Relaxed structures: amorphous SiO2/HfO2 with an oxide layer of 50% B and 50% Ba

Each slab has the added oxide between SiO2 below and HfO2 above. Learned potentials melted, quenched and relaxed it. DFT then relaxed only its middle, for up to 12 steps.

A slab (B4Ba4Hf24O106Si24), relaxed in r2SCAN:
162
Lattice="10.5 0 0 0 10.5 0 0 0 30" pbc="T T F"
O 4.485 0.013 5.143
O 4.401 7.62 5.206
O 4.502 2.638 5.69
Si 3.951 9.093 5.742
O 2.312 8.982 5.783
O 3.802 5.15 5.885
Si 5.057 1.201 6.14
O 6.688 1.162 6.305
O 2.048 3.235 6.518
Si 3.596 3.694 6.534
Si 4.222 6.594 6.487
O 0.42 6.954 6.92
Si 1.615 8.083 6.993
O 10.227 4.294 7.143
O 8.996 0.065 7.192
O 5.656 6.439 7.229
O 4.698 9.013 7.206
O 8.428 6.353 7.419
O 2.917 7.122 7.401
Si 7.608 0.792 7.621
Si 0.862 3.185 7.618
O 4.47 0.941 7.657
Si 9.959 5.845 7.659
O 0.477 1.61 7.801
O 0.916 9.347 7.793
Si 10.395 0.1 8.055
O 4.059 3.789 8.081
Si 6.963 6.134 8.121
O 6.933 4.547 8.412
Si 5.059 10.08 8.354
O 8.03 2.126 8.493
O 6.671 10.283 8.52
O 1.39 3.783 9.044
O 10.267 5.803 9.286
O 6.991 7.219 9.331
Si 7.263 3.282 9.351
Si 4.411 3.249 9.569
O 9.802 10.426 9.553
O 5.863 2.542 9.7
O 4.35 9.762 9.762
O 2.289 6.051 9.941
Si 1.033 5.043 9.975
O 3.421 2.253 10.354
O 4.566 4.632 10.392
O 4.476 7.203 10.366
O 7.968 3.825 10.706
Si 3.668 5.898 10.77
Si 7.192 7.643 10.88
O 0.808 8.886 10.936
Si 9.826 9.53 10.878
O 8.616 8.451 11.035
Si 4.517 8.692 10.966
O 1.017 4.477 11.5
O 6.085 8.754 11.461
O 6.976 6.265 11.699
O 1.708 1.24 11.937
Si 3.232 1.849 11.933
O 3.284 8.763 12.025
O 9.707 0.125 12.116
Si 7.706 4.812 12.056
O 3.291 5.694 12.345
Si 1.663 8.546 12.289
O 9.141 5.376 12.516
O 4.43 1.057 12.638
Si 2.131 4.566 12.69
O 3.063 3.244 12.799
O 1.111 7.153 12.787
Si 0.581 0.619 12.925
O 6.836 3.929 13.077
Ba 7.161 1.294 13.21
O 1.307 9.716 13.376
Hf 10.35 6.028 13.92
O 0.083 1.617 14.068
O 1.435 4.803 14.113
Ba 4.753 4.317 14.787
Ba 3.805 10.189 14.997
O 8.989 5.012 15.142
O 5.018 7.123 15.123
O 10.181 7.532 15.212
O 6.537 9.966 15.303
O 2.744 2.239 15.634
O 2.75 7.931 15.557
B 3.826 7.094 15.726
O 1.079 10.339 15.858
Hf 0.727 1.774 16.016
Ba 7.507 7.469 16.078
B 9.373 4.623 16.36
O 7.41 1.64 16.467
Hf 0.95 8.489 16.494
O 3.597 5.992 16.578
Si 6.567 0.273 16.698
O 10.072 3.481 16.687
B 3.062 2.407 16.986
O 4.215 3.059 17.312
O 1.909 4.554 17.283
B 2.443 5.776 17.279
O 5.109 0.352 17.409
O 9.258 5.511 17.434
O 10.094 1.11 17.605
O 2.087 1.845 17.808
O 9.938 8.667 17.808
O 7.445 3.714 17.912
O 1.726 6.782 17.953
O 2.188 9.459 18.022
O 7.44 10.118 17.967
Hf 8.341 1.927 18.324
O 5.858 5.608 18.46
Hf 0.373 4.657 18.587
Hf 5.49 3.64 18.753
Hf 0.983 0.349 18.938
O 7.51 7.252 18.942
O 4.613 8.615 18.878
Hf 7.963 5.253 19.163
Hf 8.609 8.972 19.197
O 6.471 1.798 19.34
O 9.583 3.279 19.494
Hf 2.685 8.1 19.471
Hf 5.423 10.499 19.573
O 9.452 0.232 19.895
O 9.857 5.957 19.88
O 3.703 6.201 19.911
Hf 5.56 7.16 19.892
O 1.491 4.282 20.16
O 1.11 9.13 20.255
O 4.296 3.411 20.371
O 6.796 4.296 20.425
O 6.69 9.134 20.513
O 1.323 1.427 20.578
O 3.967 0.622 20.682
O 9.219 8.267 21.012
O 3.654 8.357 21.259
Hf 0.306 3.057 21.411
Hf 3.076 4.853 21.382
Hf 5.731 2.959 21.807
Hf 10.394 6.618 21.808
O 6.273 6.857 21.773
Hf 10.309 10.032 21.809
O 6.465 0.997 21.935
O 1.92 6.368 22.08
Hf 2.824 1.277 22.315
O 10.014 4.701 22.361
Hf 7.686 8.32 22.396
O 9.972 1.533 22.458
O 2.072 3.205 22.487
O 4.706 4.829 22.589
O 1.538 10.332 22.619
O 7.494 3.408 22.653
O 0.452 8.243 22.866
Hf 2.543 8.401 22.87
O 8.628 9.999 23.014
O 4.54 2.019 23.139
O 8.75 6.742 23.102
Hf 5.58 0.084 23.552
Hf 8.262 1.658 23.573
Hf 5.347 6.542 23.612
O 3.66 10.133 23.57
O 6.145 8.612 23.723
Hf 8.386 4.784 23.787
O 3.593 7.273 24.114
O 6.732 5.543 24.586
O 6.82 0.965 24.743
O 8.984 3.129 24.692

A slab (B4Ba4Hf24O106Si24), relaxed in r2SCAN:
162
Lattice="10.5 0 0 0 10.5 0 0 0 29" pbc="T T F"
O 0.985 2.749 5.125
O 1.237 5.369 5.252
O 4.037 5.784 5.323
O 2.121 0.061 5.499
O 10.129 0.573 5.5
O 2.299 7.861 5.477
O 9.185 4.072 5.708
Si 1.067 1.28 5.835
Si 0.334 4.105 5.823
O 6.572 4.59 5.811
Si 2.515 6.272 5.8
O 8.583 8.67 5.805
O 7.373 2.01 5.887
O 6.233 7.219 5.871
Si 5.492 5.781 6.137
Si 7.741 3.559 6.339
O 6.373 9.893 6.344
Si 1.964 9.177 6.374
Si 9.562 9.841 6.413
Si 7.108 8.425 6.504
Si 7.122 0.737 6.902
O 0.416 9.106 6.924
O 8.574 0.166 7.43
O 1.441 1.63 7.404
O 0.587 4.054 7.423
O 2.531 6.176 7.418
O 5.068 5.57 7.697
O 2.905 9.26 7.7
O 7.752 3.458 7.995
O 3.155 3.699 7.968
Si 1.657 3.068 8.14
O 7.347 8.009 8.063
O 6.284 1.317 8.159
Si 3.575 5.255 8.252
Si 6.922 2.568 9.059
O 8.657 6.273 9.253
Si 2.693 8.655 9.273
Si 8.069 7.782 9.436
O 1.218 7.962 9.535
O 1.502 3.019 9.776
O 3.567 5.084 9.799
O 3.711 7.492 9.767
O 9.306 8.784 9.813
O 5.998 3.571 9.983
O 7.971 1.973 10.124
O 2.754 9.858 10.412
O 10.118 4.452 10.485
Si 9.094 5.642 10.663
O 7.045 7.795 10.674
Si 0.062 8.165 10.651
Si 3.55 6.218 10.949
Si 1.111 4.053 10.979
Si 6.178 4.543 11.286
O 7.376 10.241 11.31
O 7.722 5.151 11.409
O 9.944 6.84 11.409
Si 8.13 1.129 11.473
O 2.067 5.249 11.53
O 5.085 5.707 11.536
O 9.725 1.052 11.74
Si 6.955 8.815 11.948
O 0.686 9.067 11.862
Si 2.099 9.923 11.904
O 3.197 7.194 12.228
O 5.386 8.809 12.336
O 1.714 0.917 12.358
O 0.775 3.275 12.397
Si 0.367 1.729 12.675
O 6.135 3.736 12.719
O 7.468 1.793 12.789
Si 4.106 8.234 13.106
B 7.263 3.071 13.212
O 7.863 8.401 13.188
O 3.019 9.456 13.161
O 8.1 3.704 14.041
O 10.345 1.726 14.197
Ba 7.07 6.188 14.218
Ba 2.321 5.608 14.367
O 4.449 7.352 14.406
O 10.174 5.51 14.779
Ba 9.546 9.684 14.757
O 5.069 10.286 15.112
Hf 9.88 3.534 15.151
B 4.873 0.983 15.354
B 10.095 6.722 15.481
O 8.855 7.277 15.742
O 0.751 7.43 15.705
O 4.746 2.182 15.792
O 8.064 0.926 16.184
O 1.133 3.357 16.154
O 8.832 3.726 16.727
B 7.189 0.117 16.769
Ba 4.689 8.036 16.833
O 7.133 9.266 16.912
O 2.594 9.119 17.548
O 2.632 6.371 17.551
O 6.762 6.465 17.595
O 9.979 9.136 17.589
O 6.352 0.85 17.699
O 2.927 1.147 17.717
Hf 8.361 7.736 17.83
O 10.039 1.549 17.945
Hf 4.659 2.251 17.922
Hf 1.392 2.485 17.922
O 9.967 6.452 17.852
Hf 1.158 7.816 17.891
Hf 8.08 2.413 17.976
O 6.208 3.537 18.153
O 3.334 3.651 18.238
O 1.024 4.03 19.142
Hf 2.838 5.337 19.196
Hf 6.599 5.274 19.181
Hf 2.864 10.225 19.229
Hf 9.982 10.412 19.24
O 8.372 3.96 19.33
O 4.727 9.229 19.277
Hf 9.935 5.202 19.373
O 8.148 9.149 19.378
Hf 6.42 10.188 19.442
O 4.731 6.016 19.647
O 1.111 9.168 19.559
O 1.277 1.2 19.742
O 8.134 1.196 19.711
O 4.768 1.31 19.73
O 8.21 6.524 19.748
O 1.21 6.54 19.765
O 2.953 0.067 21.406
O 6.462 0.07 21.404
O 9.963 0.069 21.4
O 2.951 5.318 21.408
O 6.461 5.323 21.404
O 9.958 5.323 21.411
O 2.956 2.591 21.606
O 6.459 2.594 21.596
O 9.957 2.597 21.598
O 2.966 7.843 21.603
O 6.465 7.846 21.595
O 9.969 7.844 21.603
Hf 1.205 1.476 21.889
Hf 4.709 1.479 21.892
Hf 8.21 1.479 21.885
Hf 1.215 6.727 21.896
Hf 4.715 6.73 21.89
Hf 8.215 6.73 21.891
Hf 2.957 4.062 22.991
Hf 6.46 4.064 22.985
Hf 9.957 4.063 22.991
Hf 2.966 9.312 22.992
Hf 6.468 9.312 22.986
Hf 9.968 9.315 22.987
O 1.21 0.101 23.361
O 4.712 0.103 23.36
O 8.219 0.103 23.355
O 1.203 2.91 23.418
O 4.711 2.914 23.416
O 8.207 2.913 23.414
O 1.209 5.351 23.368
O 4.707 5.354 23.358
O 8.206 5.355 23.363
O 1.22 8.159 23.424
O 4.721 8.162 23.418
O 8.215 8.163 23.416

A slab (B4Ba4Hf24O106Si24), relaxed in r2SCAN:
162
Lattice="10.5 0 0 0 10.5 0 0 0 29" pbc="T T F"
O 5.09 1.649 5.329
O 2.459 2.173 5.345
O 3.092 10.142 5.312
O 7.808 2.2 5.594
O 2.63 7.328 5.619
Si 3.602 1.123 5.815
O 10.441 2.784 5.909
O 6.095 4.151 5.856
Si 6.279 2.517 6.046
O 2.141 4.635 6.003
O 9.418 0.23 6.073
O 0.182 6.115 6.065
Si 1.507 3.139 6.242
Si 3.26 8.761 6.162
Si 9.194 1.832 6.371
Si 1.749 6.162 6.395
O 4.846 8.746 6.386
O 8.343 5.433 6.502
O 9.32 8.074 6.629
Si 6.777 5.261 6.846
O 6.265 6.781 6.801
O 7.219 9.412 6.924
Si 9.443 6.507 7.001
Si 8.832 9.543 7.025
Si 6.088 8.315 7.292
O 3.617 1.126 7.445
O 6.202 2.205 7.645
O 2.619 8.9 7.64
O 1.699 2.822 7.836
O 8.988 1.961 7.995
O 1.749 6.509 8.002
O 6.53 4.688 8.346
Si 3.077 2.262 8.473
O 9.324 9.931 8.524
O 4.138 3.494 8.573
O 9.465 6.393 8.632
Si 5.746 3.326 8.723
Si 2.61 7.685 8.714
O 5.972 8.357 8.924
O 3.969 6.852 9.028
Si 9.093 0.928 9.255
O 2.955 1.551 9.908
O 1.709 8.283 9.87
O 10.426 4.196 9.995
Si 9.662 5.619 10.046
Si 5.066 7.59 10.021
O 10.401 1.517 10.086
O 6.033 2.821 10.233
O 7.902 0.766 10.258
O 8.184 5.295 10.633
Si 0.078 2.871 10.928
O 6.258 6.998 10.934
O 10.485 6.617 11.038
O 4.175 8.392 11.117
Si 0.906 7.968 11.218
Ba 7.982 9.2 11.449
Si 2.784 1.768 11.508
O 1.542 2.876 11.651
Si 5.566 3.175 11.729
Si 7.036 5.769 11.67
O 0.014 9.127 11.786
O 5.763 4.778 11.872
O 4.034 2.766 12.022
O 9.514 2.933 12.175
O 2.155 7.662 12.274
B 3.475 8.047 12.271
O 2.603 0.524 12.432
O 6.504 2.609 12.94
O 7.767 6.153 13.02
B 9.402 3.689 13.295
O 4.097 8.007 13.465
O 10.198 4.722 13.65
B 7.008 3.392 13.941
O 8.759 8.548 13.898
Ba 1.045 9.826 14.057
O 8.367 3.371 14.2
Ba 2.287 4.035 14.172
Hf 9.277 6.488 14.457
O 6.129 8.939 14.679
O 6.277 4.196 14.755
Si 4.76 8.072 14.942
O 0.541 7.194 15.007
Si 7.691 8.765 15.1
O 1.426 1.888 15.329
O 5.027 6.494 15.357
O 7.739 7.241 15.706
Si 5.388 4.986 15.88
O 3.794 8.914 15.937
O 8.292 9.9 16.054
O 4.2 3.945 16.174
O 9.424 5.693 16.354
O 2.494 5.646 16.487
B 1.2 1.445 16.564
Ba 8.627 3.091 16.922
Hf 0.848 6.469 16.905
O 10.46 1.309 17.167
O 6.321 5.116 17.254
O 2.211 1.062 17.501
O 1.293 8.485 17.486
O 0.84 4.333 17.672
Hf 7.896 6.598 17.685
Hf 3.07 9.516 17.736
O 7.14 1.163 17.818
O 6.704 8.405 17.763
Hf 2.949 4.047 17.873
Hf 8.129 9.929 18.056
O 9.223 7.984 18.221
O 4.633 2.901 18.622
O 3.772 7.953 18.689
O 8.712 5.153 18.792
O 4.602 10.334 18.796
O 3.858 5.282 19.017
Hf 0.653 1.319 19.17
Hf 5.813 1.404 19.239
Hf 5.703 4.658 19.294
O 0.835 6.499 19.308
Hf 5.519 8.43 19.346
Hf 0.366 8.494 19.302
O 9.741 10.246 19.265
O 9.711 2.662 19.381
Hf 10.443 4.494 19.437
O 6.607 6.558 19.634
O 1.822 3.05 19.709
O 1.796 9.984 19.714
O 6.946 9.998 19.834
O 6.884 3.086 19.854
O 0.522 1.28 21.417
O 5.772 1.274 21.428
O 0.517 4.775 21.417
O 5.767 4.769 21.43
O 0.52 8.277 21.419
O 5.769 8.265 21.43
O 3.051 1.274 21.612
O 8.3 1.272 21.622
O 3.047 4.778 21.615
O 8.294 4.769 21.63
O 3.049 8.277 21.614
O 8.297 8.272 21.625
Hf 1.934 3.026 21.896
Hf 7.183 3.02 21.917
Hf 1.933 6.526 21.898
Hf 7.183 6.521 21.916
Hf 1.934 10.026 21.898
Hf 7.186 10.022 21.912
Hf 4.517 1.273 23.009
Hf 9.775 1.273 23.007
Hf 4.516 4.774 23.011
Hf 9.775 4.771 23.009
Hf 4.516 8.273 23.011
Hf 9.773 8.273 23.008
O 0.57 3.026 23.374
O 3.371 3.025 23.425
O 5.813 3.02 23.389
O 8.628 3.019 23.442
O 0.569 6.524 23.375
O 3.37 6.527 23.43
O 5.814 6.518 23.389
O 8.629 6.524 23.439
O 0.568 10.028 23.373
O 3.37 10.024 23.433
O 5.812 10.022 23.38
O 8.627 10.024 23.439

A slab (B4Ba4Hf24O106Si24), relaxed in r2SCAN:
162
Lattice="10.5 0 0 0 10.5 0 0 0 29" pbc="T T F"
O 4.387 8.602 5.158
O 2.157 7.042 5.298
O 7.006 9.18 5.323
O 1.742 9.541 5.376
O 4.971 0.527 5.568
O 9.665 8.575 5.585
Si 2.89 8.423 5.733
Si 5.517 9.542 5.874
O 5.868 2.868 6.012
O 2.182 4.626 6.037
O 10.315 5.756 5.977
O 10.125 0.453 6.105
O 7.888 6.806 6.081
O 8.047 4.34 6.182
Si 8.16 8.385 6.156
Si 0.329 9.527 6.195
O 3.144 2.26 6.321
Si 1.388 6 6.275
Si 4.702 1.822 6.479
O 0.4 2.81 6.496
Si 8.85 5.644 6.646
Si 1.938 3.24 6.8
Si 7.188 3.207 6.904
Si 9.874 1.693 7.077
O 8.286 2.009 7.06
O 3.113 8.473 7.35
O 5.635 9.435 7.488
O 0.643 9.047 7.733
O 1.496 6.551 7.806
O 8.072 8.752 7.751
O 4.987 1.571 8.072
O 8.966 5.626 8.27
Si 1.843 8.073 8.274
O 1.97 3.516 8.385
O 6.578 3.609 8.374
O 10.328 1.296 8.562
Si 6.776 9.222 8.615
Si 5.481 2.66 9.176
O 7.32 10.47 9.52
O 6.238 8.102 9.627
Si 9.481 6.131 9.7
Si 2.503 3.039 9.833
O 4.107 3.27 9.768
O 2.048 8.287 9.823
O 9.355 7.736 9.9
O 0.487 5.657 10.044
Si 0.255 1.101 10.091
O 1.857 1.53 10.17
O 6.109 1.976 10.5
O 10.327 10.155 10.669
O 8.556 5.358 10.807
Si 6.767 0.571 10.927
O 9.971 2.151 11.089
O 2.021 3.887 11.107
Si 5.571 8.318 11.077
Si 9.9 8.643 11.15
O 4.078 7.888 11.166
Si 1.282 5.299 11.415
Si 2.329 8.017 11.46
O 5.801 9.914 11.533
O 0.615 7.92 11.832
O 2.397 6.352 11.874
O 7.824 0.988 12.108
O 6.387 7.396 12.15
Si 9.017 4.996 12.303
O 8.685 8.656 12.263
Si 9.026 2.052 12.404
O 0.115 4.956 12.519
O 2.572 9.189 12.566
O 8.412 3.538 12.748
Si 7.714 7.62 13.084
O 8.361 6.097 13.302
Ba 2.259 1.008 13.422
O 9.854 1.573 13.711
O 4.116 2.85 13.928
Ba 4.244 7.902 14.04
O 7.249 8.098 14.509
B 4.859 2.577 14.881
O 4.688 10.232 15.004
B 10.097 2.099 15.069
Ba 7.325 10.471 15.296
O 0.877 2.25 15.404
Ba 7.359 4.647 15.517
O 8.979 2.279 15.826
O 5.744 2.407 15.789
O 2.684 6.982 15.935
O 2.783 0.713 16.022
B 4.034 0.169 16.102
O 5.045 6.361 16.172
B 3.686 6.204 16.428
O 4.657 0.184 17.355
Hf 1.807 1.929 17.394
O 3.288 5.412 17.469
O 0.124 0.751 17.587
O 7.521 6.075 17.62
O 7.367 0.848 17.713
O 0.215 6.043 17.718
O 7.416 8.607 17.712
O 3.744 2.828 17.822
O 0.28 3.301 17.801
O 7.275 3.374 17.796
O 0.306 8.53 17.782
O 3.878 8.187 17.938
Hf 9.078 2.06 18.05
Hf 1.948 7.198 18.009
Hf 5.769 7.318 17.97
Hf 5.622 1.995 18.097
Hf 9.134 7.275 18.216
O 2.246 0.519 18.902
Hf 3.677 4.42 19.235
O 5.482 5.782 19.192
Hf 3.889 9.8 19.216
Hf 0.393 9.98 19.2
Hf 0.34 4.663 19.289
Hf 7.31 4.722 19.296
Hf 7.358 9.986 19.293
O 9.105 0.599 19.536
O 2.065 5.856 19.532
O 5.566 0.607 19.583
O 9.05 5.862 19.636
O 2.014 3.312 19.735
O 5.544 3.322 19.711
O 9.029 3.332 19.707
O 5.696 8.544 19.688
O 2.061 8.601 19.696
O 9.073 8.586 19.742
O 0.317 4.466 21.388
O 3.817 4.467 21.389
O 7.319 4.463 21.388
O 0.325 9.717 21.384
O 3.824 9.712 21.384
O 7.318 9.715 21.387
O 0.318 1.941 21.581
O 3.82 1.938 21.575
O 7.316 1.938 21.579
O 0.314 7.189 21.582
O 3.818 7.187 21.585
O 7.322 7.185 21.576
Hf 2.069 3.056 21.868
Hf 5.567 3.058 21.87
Hf 9.066 3.055 21.87
Hf 2.067 8.303 21.867
Hf 5.571 8.303 21.869
Hf 9.067 8.305 21.867
Hf 0.319 0.468 22.968
Hf 3.82 0.468 22.966
Hf 7.317 0.47 22.97
Hf 0.313 5.718 22.973
Hf 3.815 5.717 22.975
Hf 7.318 5.719 22.972
O 2.065 4.422 23.343
O 5.565 4.425 23.345
O 9.066 4.426 23.343
O 2.072 9.672 23.339
O 5.572 9.675 23.341
O 9.072 9.678 23.335
O 2.072 1.614 23.391
O 5.566 1.619 23.398
O 9.066 1.618 23.397
O 2.062 6.864 23.397
O 5.571 6.867 23.395
O 9.064 6.87 23.402

A slab (B4Ba4Hf24O106Si24), relaxed in r2SCAN:
162
Lattice="10.5 0 0 0 10.5 0 0 0 29" pbc="T T F"
O 1.002 2.716 5.203
O 2.278 7.878 5.225
O 2.104 0.169 5.266
O 9.487 4.816 5.32
O 1.642 5.239 5.332
O 3.65 2.209 5.468
O 10.461 9.365 5.527
Si 0.465 4.179 5.745
Si 2.14 1.703 5.818
Si 1.547 9.244 5.807
O 4.192 6.049 5.91
Si 2.596 6.413 5.93
O 9.032 7.354 5.911
O 7.857 9.764 5.874
O 6.905 5.936 5.968
O 5.622 3.816 6.067
O 6.033 1.217 6.24
Si 8.516 5.862 6.181
Si 9.152 8.893 6.339
Si 4.952 2.414 6.416
Si 5.515 5.344 6.583
Si 6.982 0.121 6.942
O 0.287 3.91 7.335
O 1.738 9.137 7.41
O 2.01 1.713 7.454
O 2.138 6.531 7.485
O 8.753 5.523 7.745
O 6.092 9.52 7.772
O 8.085 0.843 7.925
O 4.447 2.524 7.966
O 9.304 9.105 7.974
O 5.449 5.414 8.219
O 3.814 0.083 8.334
Si 2.284 7.912 8.307
Si 9.769 4.477 8.435
Si 3.244 1.565 8.496
O 3.886 8.082 8.556
Si 4.805 9.402 8.743
Si 8.934 10.362 8.938
O 8.74 3.549 9.281
O 0.364 5.083 9.498
O 10.249 0.442 9.722
O 1.528 7.715 9.679
O 2.808 1.956 9.962
Ba 3.21 4.748 10.215
Ba 6.571 6.696 10.171
O 7.945 9.968 10.175
O 5.204 9.423 10.317
O 8.953 6.508 10.559
Si 8.41 3.459 10.882
Si 10.13 5.558 10.906
O 7.786 1.986 10.972
Si 0.057 0.06 11.309
Si 1.238 7.845 11.257
Si 7.844 0.47 11.489
O 0.113 8.954 11.461
Si 2.743 1.682 11.61
O 9.806 4.061 11.561
O 7.279 4.392 11.62
O 4.325 6.423 11.698
O 1.37 0.802 11.827
O 0.831 6.325 11.757
O 3.961 0.64 11.941
Si 5.071 9.974 11.884
O 2.52 8.356 12.031
O 9.278 0.41 12.242
O 2.784 3.115 12.223
O 6.527 0.067 12.278
Si 3.745 7.461 12.77
O 4.811 8.751 12.898
Si 7.626 4.592 13.287
O 8.487 5.855 13.61
O 8.405 3.215 13.728
O 6.117 4.382 13.916
O 3.076 7.047 14.153
Ba 0.434 5.363 14.455
B 8.999 2.611 14.817
O 8.598 1.279 14.875
O 5.71 1.713 14.926
Si 5.507 3.39 15
O 8.616 9.392 14.986
B 9.22 0.123 15.196
Ba 2.014 9.084 15.265
O 9.827 3.274 15.66
O 4.154 3.811 15.688
O 9.996 7.489 15.739
O 10.428 0.094 15.832
B 9.095 8.499 15.924
B 6.352 1.806 16.156
O 6.525 3.191 16.401
O 6.499 0.956 17.188
O 8.775 8.737 17.284
O 0.83 5.325 17.475
O 3.541 8.846 17.455
O 8.844 5.273 17.567
O 3.499 5.545 17.578
O 0.994 1.815 17.699
O 3.963 1.782 17.701
O 8.941 1.784 17.667
Hf 4.651 3.85 17.703
O 6.003 5.489 17.661
O 6.038 8.736 17.681
O 0.828 8.806 17.687
Hf 10.026 3.53 17.824
Hf 10.19 0.163 17.919
Hf 10.05 6.956 17.853
Hf 4.796 10.445 18.016
Hf 4.764 7.107 18.061
Hf 7.501 1.771 19.09
Hf 2.349 1.856 19.141
Hf 7.448 5.259 19.062
Hf 2.123 5.352 19.094
Hf 7.46 8.777 19.103
Hf 2.178 8.822 19.163
O 6.068 3.419 19.33
O 8.586 3.532 19.349
O 3.316 3.668 19.262
O 8.569 7.084 19.274
O 8.615 10.445 19.285
O 3.354 0.012 19.427
O 0.803 3.629 19.535
O 0.783 7.018 19.546
O 3.332 7.141 19.475
O 0.856 0.066 19.601
O 6.068 0.091 19.58
O 6.058 7.075 19.634
O 1.958 1.811 21.238
O 7.205 1.807 21.226
O 1.961 5.309 21.244
O 7.208 5.314 21.228
O 1.958 8.804 21.237
O 7.206 8.806 21.232
O 4.678 1.8 21.426
O 9.934 1.81 21.427
O 4.683 5.303 21.434
O 9.935 5.306 21.431
O 4.682 8.8 21.432
O 9.933 8.807 21.425
Hf 0.549 0.057 21.717
Hf 5.796 0.052 21.715
Hf 0.551 3.558 21.726
Hf 5.794 3.551 21.709
Hf 0.552 7.057 21.722
Hf 5.8 7.052 21.72
Hf 3.214 1.799 22.822
Hf 8.461 1.806 22.811
Hf 3.217 5.299 22.828
Hf 8.461 5.306 22.814
Hf 3.214 8.798 22.823
Hf 8.464 8.806 22.814
O 4.365 0.049 23.247
O 1.922 0.056 23.189
O 7.17 0.062 23.183
O 9.611 0.056 23.24
O 4.365 3.546 23.245
O 1.922 3.551 23.201
O 7.169 3.559 23.177
O 9.609 3.555 23.247
O 4.365 7.048 23.25
O 1.922 7.058 23.199
O 7.171 7.058 23.193
O 9.611 7.058 23.241

A slab (B4Ba4Hf24O106Si24), relaxed in r2SCAN:
162
Lattice="10.5 0 0 0 10.5 0 0 0 29" pbc="T T F"
O 3.56 4.599 5.072
O 1.228 3.155 5.275
O 6.222 5.467 5.327
O 5.62 2.829 5.399
O 1.014 5.761 5.425
O 0.452 0.403 5.67
Si 5.069 4.354 5.719
Si 2.032 4.522 5.724
O 8.871 6.285 5.74
O 6.392 0.08 5.784
O 6.923 8.059 5.848
O 0.21 8.219 5.93
Si 7.275 6.494 6.082
Si 0.953 1.858 6.236
Si 10.4 6.647 6.227
Si 6.131 1.59 6.351
Si 10.399 9.663 6.603
Si 7.186 9.444 6.662
O 2.431 1.623 6.846
O 8.786 9.761 6.773
O 7.603 1.926 6.91
O 10.278 2.245 7.291
O 4.848 4.446 7.326
O 2.263 4.556 7.336
O 5.017 1.381 7.504
O 8.531 4.134 7.666
O 7.056 6.276 7.673
Si 8.781 2.547 7.798
O 0.083 6.417 7.837
Si 3.51 1.493 8.038
O 0.661 9.747 8.048
O 6.623 9.384 8.198
Si 3.548 4.322 8.295
Si 7.683 5.137 8.604
O 3.064 0.186 8.847
O 3.448 2.837 8.943
O 8.626 2.137 9.333
Si 1.541 10.294 9.289
Si 10.355 6.175 9.415
O 6.595 4.447 9.539
O 3.728 5.354 9.52
O 8.803 5.694 9.579
Si 6.659 9.359 9.841
O 0.847 1.114 9.944
O 0.809 5.035 10.049
O 7.12 0.318 10.438
O 7.595 8.149 10.412
O 5.155 9.064 10.356
O 1.628 9.153 10.422
O 10.064 7.346 10.493
Si 8.03 1.625 10.745
Si 3.945 5.424 11.137
Si 6.736 4.414 11.167
Si 8.514 7.067 11.211
Si 0.398 1.453 11.479
O 7.277 2.893 11.485
O 4.077 6.97 11.539
Si 1.107 4.571 11.607
O 9.303 1.217 11.652
O 5.218 4.574 11.69
O 7.604 5.703 11.66
O 0.717 3.011 11.799
Si 4.618 8.481 11.779
O 2.682 4.747 11.865
Si 1.786 9.376 12.028
O 3.371 9.368 12.342
O 1.175 0.35 12.403
O 0.319 5.566 12.607
O 9.006 7.482 12.72
O 5.809 8.599 12.824
O 1.095 8.183 12.856
Si 10.487 7.048 13.232
B 5.928 8.584 14.231
O 6.481 9.781 14.717
O 0.014 6.973 14.829
O 5.55 7.546 14.955
Ba 5.515 1.813 15.091
B 7.814 10.114 15.144
O 8.028 0.981 15.219
O 3.535 3.443 15.458
O 8.677 9.159 15.451
O 0.471 1.957 15.768
O 7.738 3.793 16.046
B 0.232 6.347 16.061
O 0.829 5.158 16.213
Ba 3.797 5.844 16.235
Ba 7.631 6.992 16.409
O 3.663 0.842 16.502
Hf 9.134 2.205 16.47
Hf 2.296 2.385 16.512
Ba 0.55 9.587 16.563
B 6.814 3.833 17.068
O 10.334 7.032 17.177
O 6.199 5.015 17.431
O 9.215 0.606 17.641
O 6.466 2.624 17.637
O 2.1 3.714 18.014
O 2.642 8.944 17.991
O 9.573 3.188 18.179
O 2.013 1.224 18.345
O 2.429 6.337 18.322
Hf 0.764 5.307 18.384
O 5.811 7.474 18.375
Hf 3.695 0.069 18.461
O 5.724 0.179 18.84
O 9.271 5.647 19.084
O 10.472 9.153 19.237
O 4.62 3.921 19.439
Hf 9.343 0.292 19.537
Hf 5.781 5.558 19.454
Hf 5.877 2.33 19.614
Hf 2.568 7.79 19.675
Hf 2.084 2.649 19.772
Hf 9.312 7.586 19.833
Hf 5.974 8.767 19.84
O 7.98 9.26 19.777
O 7.143 4.09 19.943
Hf 9.125 3.743 19.991
O 0.689 4.143 20.117
O 3.994 9.242 20.087
O 3.922 1.538 20.166
O 7.809 1.589 20.244
O 0.402 1.466 20.319
O 4.185 6.621 20.317
O 7.362 6.819 20.344
O 0.704 6.856 20.256
O 2.313 2.727 21.913
O 5.816 2.731 21.91
O 9.307 2.734 21.914
O 2.329 7.976 21.906
O 5.823 7.98 21.906
O 9.315 7.981 21.913
O 2.318 0.201 22.102
O 5.822 0.204 22.101
O 9.32 0.204 22.105
O 2.321 5.449 22.106
O 5.822 5.452 22.108
O 9.321 5.455 22.116
Hf 0.569 1.317 22.395
Hf 4.07 1.318 22.391
Hf 7.57 1.323 22.393
Hf 0.574 6.565 22.396
Hf 4.073 6.568 22.392
Hf 7.57 6.571 22.398
Hf 2.319 3.981 23.498
Hf 5.818 3.981 23.498
Hf 9.317 3.982 23.503
Hf 2.324 9.229 23.491
Hf 5.822 9.233 23.491
Hf 9.321 9.234 23.496
O 0.563 2.685 23.869
O 4.068 2.687 23.865
O 7.562 2.689 23.871
O 0.573 5.127 23.928
O 4.067 5.131 23.924
O 7.568 5.132 23.928
O 0.578 7.936 23.863
O 4.077 7.938 23.864
O 7.567 7.94 23.87
O 0.571 10.376 23.922
O 4.071 10.38 23.916
O 7.573 10.383 23.919
